Relaxed surfaces of CAl2Ag3 (P63/mmc)

Miller indices refer to the conventional cell with roughly a = 3.0 Å, c = 22.3 Å. A slab's termination, or an adsorbate's site, needn't be the most stable one. Unless it was free, the lattice is the bulk crystal's, which may come from another functional.

A (0001) slab (6 Ag, 4 Al and 2 C atoms), relaxed in RPBE with the first 6 atoms held:
12
Lattice="3.0795 0 0 -1.5398 2.6669 0 0 0 34.8698" pbc="T T F"
Ag 1.54 0.889 5.997
Al 0 1.778 8.185
C 0 0 9.21
Al 1.54 0.889 10.295
Ag 0 1.778 12.527
Ag 0 0 14.966
Ag 0 1.778 17.404
Al 1.54 0.889 19.637
C 0 0 20.693
Al 0 1.778 21.749
Ag 1.54 0.889 23.977
Ag 0 0 26.405

A (0001) slab with O added as an adsorbate (24 Ag, 16 Al, 8 C and 1 O atoms), relaxed in RPBE with the first 24 atoms held:
49
Lattice="6.159 0 0 -3.0795 5.3339 0 0 0 34.8698" pbc="T T F"
Ag 1.54 0.889 5.997
Ag 4.619 0.889 5.997
Ag 0 3.556 5.997
Ag 3.08 3.556 5.997
Al 0 1.778 8.185
Al 3.08 1.778 8.185
Al -1.54 4.445 8.185
Al 1.54 4.445 8.185
C 0 0 9.21
C 3.08 0 9.21
C -1.54 2.667 9.21
C 1.54 2.667 9.21
Al 1.54 0.889 10.295
Al 4.619 0.889 10.295
Al 0 3.556 10.295
Al 3.08 3.556 10.295
Ag 0 1.778 12.527
Ag 3.08 1.778 12.527
Ag -1.54 4.445 12.527
Ag 1.54 4.445 12.527
Ag 0 0 14.966
Ag 3.08 0 14.966
Ag -1.54 2.667 14.966
Ag 1.54 2.667 14.966
Ag 0 1.778 17.401
Ag 3.08 1.774 17.407
Ag -1.536 4.447 17.407
Ag 1.536 4.447 17.407
Al 1.547 0.885 19.636
Al 4.612 0.885 19.636
Al 0 3.564 19.636
Al 3.08 3.556 19.612
C 0 0.001 20.677
C 3.08 0 20.738
C -1.539 2.666 20.677
C 1.539 2.666 20.677
Al 0 1.778 21.728
Al 3.08 1.809 21.749
Al -1.566 4.43 21.749
Al 1.566 4.43 21.749
Ag 1.527 0.896 23.951
Ag 4.632 0.896 23.951
Ag 0 3.542 23.951
Ag 3.08 3.556 24.011
Ag 3.08 0 26.266
Ag 1.657 2.735 26.431
Ag 4.502 2.735 26.431
Ag 3.08 5.198 26.431
O 0 1.778 27.362

A (0001) slab with O added as an adsorbate (24 Ag, 16 Al, 8 C and 1 O atoms), relaxed in RPBE with the first 24 atoms held:
49
Lattice="6.159 0 0 -3.0795 5.3339 0 0 0 34.8698" pbc="T T F"
Ag 1.54 0.889 5.997
Ag 4.619 0.889 5.997
Ag 0 3.556 5.997
Ag 3.08 3.556 5.997
Al 0 1.778 8.185
Al 3.08 1.778 8.185
Al -1.54 4.445 8.185
Al 1.54 4.445 8.185
C 0 0 9.21
C 3.08 0 9.21
C -1.54 2.667 9.21
C 1.54 2.667 9.21
Al 1.54 0.889 10.295
Al 4.619 0.889 10.295
Al 0 3.556 10.295
Al 3.08 3.556 10.295
Ag 0 1.778 12.527
Ag 3.08 1.778 12.527
Ag -1.54 4.445 12.527
Ag 1.54 4.445 12.527
Ag 0 0 14.966
Ag 3.08 0 14.966
Ag -1.54 2.667 14.966
Ag 1.54 2.667 14.966
Ag -0.001 1.779 17.405
Ag 3.081 1.779 17.405
Ag -1.54 4.444 17.405
Ag 1.54 4.445 17.396
Al 1.54 0.889 19.629
Al 4.619 0.894 19.638
Al -0.005 3.553 19.638
Al 3.084 3.553 19.638
C -1.54 2.667 20.711
C 1.54 2.671 20.678
C 0.003 5.332 20.678
C 3.076 5.332 20.678
Al 0.011 1.772 21.748
Al 3.069 1.772 21.748
Al 1.54 4.445 21.745
Al -1.54 4.458 21.748
Ag 1.54 0.889 23.895
Ag 4.619 0.88 23.981
Ag 0.007 3.56 23.981
Ag 3.072 3.56 23.981
O 1.54 0.889 26.191
Ag -1.54 2.667 26.354
Ag 1.54 2.917 26.647
Ag 0.217 5.209 26.647
Ag 2.863 5.209 26.647
